Relaxed crystal structures

Na2W2O7 (Cmc21), relaxed in HSE06:
{"group": "Cmc2_1", "cell": {"a": 3.785, "b": 26.891, "c": 5.484}, "sites": [["Na", "4a", 0, 0.0502, 0], ["Na", "4a", 0, 0.2162, 0.4601], ["W", "4a", 0, 0.3414, 0.4803], ["W", "4a", 0, 0.445, 1.0062], ["O", "4a", 0, 0.0475, 0.5321], ["O", "4a", 0, 0.1461, 1.0031], ["O", "4a", 0, 0.2928, 0.6955], ["O", "4a", 0, 0.3061, 0.2163], ["O", "4a", 0, 0.3938, 0.807], ["O", "4a", 0, 0.4094, 0.3029], ["O", "4a", 0, 0.4925, 0.758]]}

La2Zr2O7 (Cmc21), relaxed in HSE06:
{"group": "Cmc2_1", "cell": {"a": 4.065, "b": 27.642, "c": 5.792}, "sites": [["La", "4a", 0, 0.0568, 0.0508], ["La", "4a", 0, 0.2176, 0.5], ["Zr", "4a", 0, 0.343, 0.5064], ["Zr", "4a", 0, 0.4467, 1.0169], ["O", "4a", 0, 0.0412, 0.4831], ["O", "4a", 0, 0.1478, 0.9873], ["O", "4a", 0, 0.2862, 0.7402], ["O", "4a", 0, 0.2894, 0.2525], ["O", "4a", 0, 0.3918, 0.7838], ["O", "4a", 0, 0.4112, 0.3191], ["O", "4a", 0, 0.4864, 0.684]]}

La2Hf2O7 (Cmc21), relaxed in HSE06:
{"group": "Cmc2_1", "cell": {"a": 4.063, "b": 27.494, "c": 5.766}, "sites": [["La", "4a", 0, 0.0575, 0.0605], ["La", "4a", 0, 0.2169, 0.5], ["Hf", "4a", 0, 0.3428, 0.513], ["Hf", "4a", 0, 0.4467, 1.0254], ["O", "4a", 0, 0.0421, 0.4967], ["O", "4a", 0, 0.1486, 1.0048], ["O", "4a", 0, 0.2856, 0.744], ["O", "4a", 0, 0.2903, 0.2555], ["O", "4a", 0, 0.3916, 0.7925], ["O", "4a", 0, 0.4103, 0.327], ["O", "4a", 0, 0.4866, 0.6973]]}

Ca2Nb2O7 (P21), relaxed in HSE06:
{"group": "P2_1", "cell": {"a": 7.661, "b": 5.485, "c": 13.458, "beta": 98.27}, "sites": [["Ca", "2a", 0.2179, 0.52, 0.8783], ["Ca", "2a", 0.7292, 0.5047, 0.9138], ["Ca", "2a", 0.1407, 0.9979, 0.5974], ["Ca", "2a", 0.6399, 0.9278, 0.5664], ["Nb", "2a", 0.9122, 0.4838, 0.6757], ["Nb", "2a", 0.4211, 0.4882, 0.6775], ["Nb", "2a", 0.9741, 0.0071, 0.8829], ["Nb", "2a", 0.468, 0.0067, 0.8846], ["O", "2a", 0.2283, 0.107, 0.9126], ["O", "2a", 0.723, 0.9439, 0.8918], ["O", "2a", 0.1733, 0.4239, 0.6986], ["O", "2a", 0.6727, 0.5878, 0.6944], ["O", "2a", 0.9129, 0.6888, 0.5646], ["O", "2a", 0.3657, 0.7096, 0.575], ["O", "2a", 0.8681, 0.1966, 0.6143], ["O", "2a", 0.4253, 0.2222, 0.5955], ["O", "2a", 1.0002, 0.8146, 0.7752], ["O", "2a", 0.3879, 0.8101, 0.7783], ["O", "2a", 0.9281, 0.327, 0.8212], ["O", "2a", 0.4828, 0.3225, 0.8185], ["O", "2a", 0.0384, 0.742, 0.9793], ["O", "2a", 0.4514, 0.7408, 0.981]]}
